Relaxed structures: P4/mmm MnAl(101) on Fm-3m K2Se(111)

2 cells of MnAl(101) on 2 of K2Se(111), with [010] along [10-1]; the film is strained by +4.1% and −3.2% in the plane and −0.5% along its normal. The learned potential PET-MAD placed the film on the substrate, for up to three pairs of terminations. DFT then relaxed up to 6 Å on each side of the interface, with the rest of the substrate held and the rest of the film rigid, and the same atoms of each slab alone.

The interface (24 Al, 20 K, 24 Mn and 10 Se atoms), relaxed in r2SCAN+rVV10:
78
Lattice="5.3996 0 0 0 9.3523 0 0 0 48" pbc="T T F"
K 2.698 1.564 6.948
K 5.398 6.24 6.948
Se 0 3.121 8.024
Se 2.7 7.797 8.024
K 0.006 0.008 9.155
K 2.705 4.685 9.155
K 0 3.117 11.343
K 2.7 7.794 11.343
Se 0 0 12.446
Se 2.7 4.676 12.446
K 2.7 1.559 13.548
K 0 6.235 13.548
K 0 0 15.752
K 2.7 4.676 15.752
Se 2.7 1.559 16.854
Se 0 6.235 16.854
K 0 3.117 17.956
K 2.7 7.794 17.956
K 2.7 1.559 20.161
K 0 6.235 20.161
Se 0 3.117 21.263
Se 2.7 7.794 21.263
K 0.008 0.008 22.375
K 2.709 4.683 22.376
K 0.046 3.149 24.595
K 2.746 7.826 24.593
Se 0.05 0.04 25.699
Se 2.75 4.716 25.705
K 2.758 1.589 26.771
K 0.059 6.271 26.773
Al 1.804 3.913 29.864
Al 4.509 3.918 29.879
Al 1.809 8.595 29.88
Al 4.504 8.59 29.866
Mn 0.457 1.605 29.994
Mn 3.156 6.282 29.993
Mn 3.157 1.609 30.108
Mn 0.457 6.286 30.108
Al 1.802 2.285 32.25
Al 4.515 2.287 32.248
Mn 3.158 4.591 32.213
Al 1.816 6.963 32.248
Al 4.502 6.962 32.249
Mn 0.458 9.267 32.215
Mn 0.46 4.592 32.251
Mn 3.159 9.268 32.252
Al 1.808 0.552 34.441
Al 4.512 0.551 34.44
Mn 0.46 2.891 34.447
Mn 3.16 2.894 34.443
Al 1.812 5.227 34.44
Al 4.508 5.228 34.44
Mn 0.46 7.57 34.443
Mn 3.16 7.567 34.447
Mn 0.461 1.199 36.657
Mn 3.161 1.199 36.657
Al 1.811 3.538 36.657
Al 4.511 3.538 36.657
Mn 0.461 5.876 36.657
Mn 3.161 5.876 36.657
Al 1.811 8.214 36.657
Al 4.511 8.214 36.657
Al 1.811 1.733 38.833
Al 4.511 1.733 38.833
Mn 0.461 4.071 38.833
Mn 3.161 4.071 38.833
Al 1.811 6.409 38.833
Al 4.511 6.409 38.833
Mn 0.461 8.747 38.833
Mn 3.161 8.747 38.833
Mn 0.461 2.267 41.01
Mn 3.161 2.267 41.01
Al 1.811 4.605 41.01
Al 4.511 4.605 41.01
Mn 0.461 6.943 41.01
Mn 3.161 6.943 41.01
Al 1.811 9.281 41.01
Al 4.511 9.281 41.01

The strained slab of P4/mmm MnAl(101) alone (24 Al and 24 Mn atoms), relaxed in r2SCAN+rVV10:
48
Lattice="5.3996 0 0 0 9.3523 0 0 0 24" pbc="T T F"
Al 1.835 3.797 6.361
Al 4.535 3.797 6.361
Al 1.835 8.473 6.361
Al 4.535 8.473 6.361
Mn 0.485 1.47 6.467
Mn 3.185 1.47 6.467
Mn 0.485 6.146 6.467
Mn 3.185 6.146 6.467
Al 1.835 2.18 8.678
Al 4.535 2.18 8.678
Mn 0.485 4.5 8.697
Mn 3.185 4.5 8.697
Al 1.835 6.856 8.678
Al 4.535 6.856 8.678
Mn 0.485 9.176 8.697
Mn 3.185 9.176 8.697
Al 1.835 0.463 10.885
Al 4.535 0.463 10.885
Mn 0.485 2.8 10.882
Mn 3.185 2.8 10.882
Al 1.835 5.139 10.885
Al 4.535 5.139 10.885
Mn 0.485 7.477 10.882
Mn 3.185 7.477 10.882
Mn 0.485 1.119 13.088
Mn 3.185 1.119 13.088
Al 1.835 3.457 13.088
Al 4.535 3.457 13.088
Mn 0.485 5.795 13.088
Mn 3.185 5.795 13.088
Al 1.835 8.133 13.088
Al 4.535 8.133 13.088
Al 1.835 1.653 15.265
Al 4.535 1.653 15.265
Mn 0.485 3.991 15.265
Mn 3.185 3.991 15.265
Al 1.835 6.329 15.265
Al 4.535 6.329 15.265
Mn 0.485 8.667 15.265
Mn 3.185 8.667 15.265
Mn 0.485 2.186 17.441
Mn 3.185 2.186 17.441
Al 1.835 4.524 17.441
Al 4.535 4.524 17.441
Mn 0.485 6.862 17.441
Mn 3.185 6.862 17.441
Al 1.835 9.2 17.441
Al 4.535 9.2 17.441
